Relaxed structures: P63/mmc Co(10-11) on Amm2 KNbO3(010)

4 cells of Co(10-11) on 2 of KNbO3(010), with [01-1-1] along [001]; the film is strained by +4.6% and −3.4% in the plane and −0.7% along its normal. The learned potential PET-MAD placed the film on the substrate, for up to three pairs of terminations. DFT then relaxed up to 6 Å on each side of the interface, with the rest of the substrate held and the rest of the film rigid, and the same atoms of each slab alone.

The interface (Co56K14Nb14O42), relaxed in r2SCAN+rVV10:
126
Lattice="0 5.7014 0 -7.9309 0 0 0 0 46.08" pbc="T T F"
O -5.947 1.568 6.809
O -1.982 1.568 6.809
K -7.929 0.03 7.774
K -3.964 0.03 7.774
O -3.966 3.104 8.065
O 0 3.104 8.065
Nb -5.949 2.7 8.163
Nb -1.983 2.7 8.163
O -5.948 4.515 9.394
O -1.983 4.515 9.394
O -5.949 1.567 9.597
O -1.984 1.567 9.597
O -3.967 0.091 10.934
O -0.002 0.091 10.934
Nb -5.934 5.601 10.911
Nb -1.968 5.601 10.911
K -7.928 2.858 10.959
K -3.962 2.858 10.959
O -5.948 4.355 12.326
O -1.983 4.355 12.326
O -5.948 1.504 12.352
O -1.983 1.504 12.352
Nb -5.948 2.756 13.76
Nb -1.983 2.756 13.76
O -3.965 2.938 13.76
O 0 2.938 13.76
K -3.965 5.684 13.76
K 0 5.684 13.76
O -5.948 1.504 15.168
O -1.983 1.504 15.168
O -5.948 4.355 15.193
O -1.983 4.355 15.193
O -3.965 0.087 16.601
O 0 0.087 16.601
K -3.965 2.833 16.601
K 0 2.833 16.601
Nb -5.948 5.606 16.601
Nb -1.983 5.606 16.601
O -5.948 1.504 18.035
O -1.983 1.504 18.035
O -5.948 4.355 18.01
O -1.983 4.355 18.01
Nb -5.948 2.756 19.443
Nb -1.983 2.756 19.443
O -3.965 2.938 19.443
O 0 2.938 19.443
K -3.965 5.684 19.443
K 0 5.684 19.443
O -5.963 1.456 20.869
O -1.986 1.459 20.857
O -5.959 4.306 20.921
O -1.991 4.315 20.919
K -3.955 2.862 22.236
K -0.019 2.86 22.239
Nb -1.998 5.64 22.249
Nb -5.963 5.666 22.209
O -3.987 0.067 22.295
O -0.016 0.055 22.318
O -2.02 1.57 23.649
O -5.973 1.527 23.692
O -5.956 4.431 23.806
O -2.038 4.434 23.807
K -3.997 0.064 25.032
Nb -1.932 2.801 25.031
Nb -5.903 2.868 24.963
K -0.013 0.087 25.073
O -0.031 3.027 25.061
O -4.002 2.974 25.156
O -2.024 1.463 26.405
O -6.132 1.654 26.536
Co -6.723 3.201 27.723
Co -2.694 0.223 27.805
Co -4.635 1.795 27.847
Co -0.69 4.538 27.93
Co -6.89 0.592 28.059
Co -1.074 2.027 28.059
Co -4.95 4.835 28.143
Co -2.912 3.597 28.163
Co -0.957 0.325 29.705
Co -2.919 1.748 29.724
Co -4.907 3.145 29.736
Co -6.879 4.584 29.722
Co -5.265 0.741 29.938
Co -7.281 2.163 29.915
Co -1.287 3.597 29.984
Co -3.297 5.044 29.988
Co -7.194 0.414 31.568
Co -1.249 1.83 31.574
Co -3.232 3.258 31.585
Co -5.216 4.698 31.581
Co -3.648 0.871 31.887
Co -5.647 2.281 31.863
Co -7.608 3.709 31.873
Co -1.669 5.134 31.875
Co -5.568 0.483 33.456
Co -7.55 1.908 33.456
Co -1.602 3.334 33.456
Co -3.585 4.759 33.456
Co -1.988 0.971 33.768
Co -3.971 2.396 33.768
Co -5.954 3.822 33.768
Co -0.005 5.247 33.768
Co -3.917 0.56 35.328
Co -5.9 1.986 35.328
Co -7.883 3.411 35.328
Co -1.935 4.836 35.328
Co -0.338 1.048 35.64
Co -2.32 2.474 35.64
Co -4.303 3.899 35.64
Co -6.286 5.324 35.64
Co -2.267 0.637 37.2
Co -4.249 2.063 37.2
Co -6.232 3.488 37.2
Co -0.284 4.913 37.2
Co -6.618 1.125 37.512
Co -0.67 2.55 37.512
Co -2.653 3.976 37.512
Co -4.635 5.401 37.512
Co -0.616 0.714 39.072
Co -2.599 2.14 39.072
Co -4.582 3.565 39.072
Co -6.564 4.99 39.072
Co -4.968 1.202 39.384
Co -6.95 2.628 39.384
Co -1.002 4.053 39.384
Co -2.985 5.478 39.384

The strained slab of P63/mmc Co(10-11) alone (Co56), relaxed in r2SCAN+rVV10:
56
Lattice="0 5.7014 0 -7.9309 0 0 0 0 25.6" pbc="T T F"
Co -2.819 0.326 7.045
Co -4.802 1.752 7.045
Co -6.784 3.177 7.045
Co -0.836 4.602 7.045
Co -6.948 0.512 7.252
Co -1 1.937 7.252
Co -2.982 3.362 7.252
Co -4.965 4.788 7.252
Co -0.944 0.271 8.925
Co -2.926 1.696 8.925
Co -4.909 3.122 8.925
Co -6.892 4.547 8.925
Co -5.319 0.69 9.122
Co -7.301 2.116 9.122
Co -1.353 3.541 9.122
Co -3.336 4.966 9.122
Co -7.21 0.37 10.769
Co -1.262 1.796 10.769
Co -3.245 3.221 10.769
Co -5.228 4.646 10.769
Co -3.693 0.814 11.059
Co -5.676 2.24 11.059
Co -7.658 3.665 11.059
Co -1.71 5.09 11.059
Co -5.608 0.441 12.644
Co -7.59 1.867 12.644
Co -1.642 3.292 12.644
Co -3.625 4.717 12.644
Co -2.028 0.929 12.956
Co -4.011 2.355 12.956
Co -5.994 3.78 12.956
Co -0.045 5.205 12.956
Co -3.957 0.518 14.516
Co -5.94 1.944 14.516
Co -7.923 3.369 14.516
Co -1.974 4.795 14.516
Co -0.378 1.006 14.828
Co -2.36 2.432 14.828
Co -4.343 3.857 14.828
Co -6.326 5.282 14.828
Co -2.307 0.596 16.388
Co -4.289 2.021 16.388
Co -6.272 3.446 16.388
Co -0.324 4.872 16.388
Co -6.658 1.083 16.7
Co -0.71 2.509 16.7
Co -2.693 3.934 16.7
Co -4.675 5.359 16.7
Co -0.656 0.673 18.26
Co -2.639 2.098 18.26
Co -4.622 3.523 18.26
Co -6.604 4.949 18.26
Co -5.008 1.161 18.572
Co -6.99 2.586 18.572
Co -1.042 4.011 18.572
Co -3.025 5.437 18.572
